Relaxed crystal structures

CuAuO3 (Cc), relaxed in r2SCAN:
{"group": "Cc", "cell": {"a": 3.712, "b": 12.397, "c": 5.332, "beta": 109.89}, "sites": [["Cu", "4a", 0.1335, 0.9245, 0.267], ["Au", "4a", 0.8492, 0.8326, 0.7343], ["O", "4a", 0.9051, 0.9619, 0.5293], ["O", "4a", 0.3319, 0.7984, 0.4552], ["O", "4a", 0.3172, 0.879, 0.0141]]}

AgCuO3 (Cc), relaxed in r2SCAN:
{"group": "Cc", "cell": {"a": 3.637, "b": 12.347, "c": 5.238, "beta": 107.47}, "sites": [["Cu", "4a", 0.1335, 0.9239, 0.267], ["Ag", "4a", 0.8408, 0.8314, 0.7359], ["O", "4a", 0.9047, 0.9654, 0.5308], ["O", "4a", 0.3157, 0.8013, 0.4626], ["O", "4a", 0.3198, 0.8731, 0.0112]]}

CuAu3O6 (P1), relaxed in r2SCAN:
{"group": "P1", "cell": {"a": 3.844, "b": 6.525, "c": 5.459, "alpha": 84.93, "beta": 109.83, "gamma": 105.06}, "sites": [["Cu", "1a", 0.058, 0.849, 0.267], ["Au", "1a", 0.2105, 0.16, 0.7673], ["Au", "1a", 0.6877, 0.6704, 0.7328], ["Au", "1a", 0.0321, 0.3468, 0.2345], ["O", "1a", 0.8614, 0.9185, 0.523], ["O", "1a", 0.9437, 0.0794, 0.0448], ["O", "1a", 0.1561, 0.6063, 0.4549], ["O", "1a", 0.559, 0.4228, 0.9666], ["O", "1a", 0.1761, 0.7561, 0.0108], ["O", "1a", 0.4483, 0.252, 0.4992]]}

Cu4CdZnO8 (I-4), relaxed in r2SCAN:
{"group": "I-4", "cell": {"a": 5.501, "c": 9.367}, "sites": [["Cd", "2b", 0, 0, 0.5], ["Zn", "2c", 0, 0.5, 0.25], ["Cu", "8g", 0.9944, 0.754, 0.8744], ["O", "8g", 0.136, 0.7109, 0.0496], ["O", "8g", 0.8349, 0.7862, 0.7039]]}

YAgCu4O8 (I-4), relaxed in r2SCAN:
{"group": "I-4", "cell": {"a": 5.7, "c": 9.341}, "sites": [["Ag", "2b", 0, 0, 0.5], ["Y", "2c", 0, 0.5, 0.25], ["Cu", "8g", 0.9903, 0.7504, 0.8755], ["O", "8g", 0.1247, 0.7197, 0.0536], ["O", "8g", 0.851, 0.7729, 0.6989]]}

Cu4CdZnO8 (I-4), relaxed in HSEsol:
{"group": "I-4", "cell": {"a": 5.472, "c": 9.19}, "sites": [["Cd", "2b", 0, 0, 0.5], ["Zn", "2c", 0, 0.5, 0.25], ["Cu", "8g", 0.9945, 0.7532, 0.8747], ["O", "8g", 0.1327, 0.7133, 0.0518], ["O", "8g", 0.8419, 0.7832, 0.7018]]}

Cu4CdZnO8 (F-43m), relaxed in r2SCAN:
{"group": "F-43m", "cell": {"a": 8.426}, "sites": [["Zn", "4a", 0, 0, 0], ["Cd", "4c", 0.25, 0.25, 0.25], ["Cu", "16e", 0.6252, 0.6252, 0.6252], ["O", "16e", 0.3933, 0.3933, 0.3933], ["O", "16e", 0.8637, 0.8637, 0.8637]]}

Cu4CdZnO8 (I-4m2), relaxed in r2SCAN:
{"group": "I-4m2", "cell": {"a": 5.427, "c": 11.173}, "sites": [["Zn", "2a", 0, 0, 0], ["Cd", "2c", 0, 0.5, 0.25], ["Cu", "8i", 0.252, 0, 0.3853], ["O", "8i", 0.2711, 0, 0.1184], ["O", "8i", 0.2217, 0, 0.6115]]}

Cu4CdZnO8 (P2/c), relaxed in r2SCAN:
{"group": "P2/c", "cell": {"a": 5.513, "b": 9.378, "c": 5.487, "beta": 90.27}, "sites": [["Zn", "2f", 0.5, 0.8755, 0.25], ["Cd", "2e", 0, 0.6282, 0.25], ["Cu", "2a", 0, 0, 0], ["Cu", "2b", 0.5, 0.5, 0], ["Cu", "4g", 0.2569, 0.2477, 0.2584], ["O", "4g", 0.1601, 0.1699, 0.9677], ["O", "4g", 0.638, 0.6759, 0.4564], ["O", "4g", 0.7803, 0.4226, 0.3858], ["O", "4g", 0.2937, 0.9227, 0.9179]]}
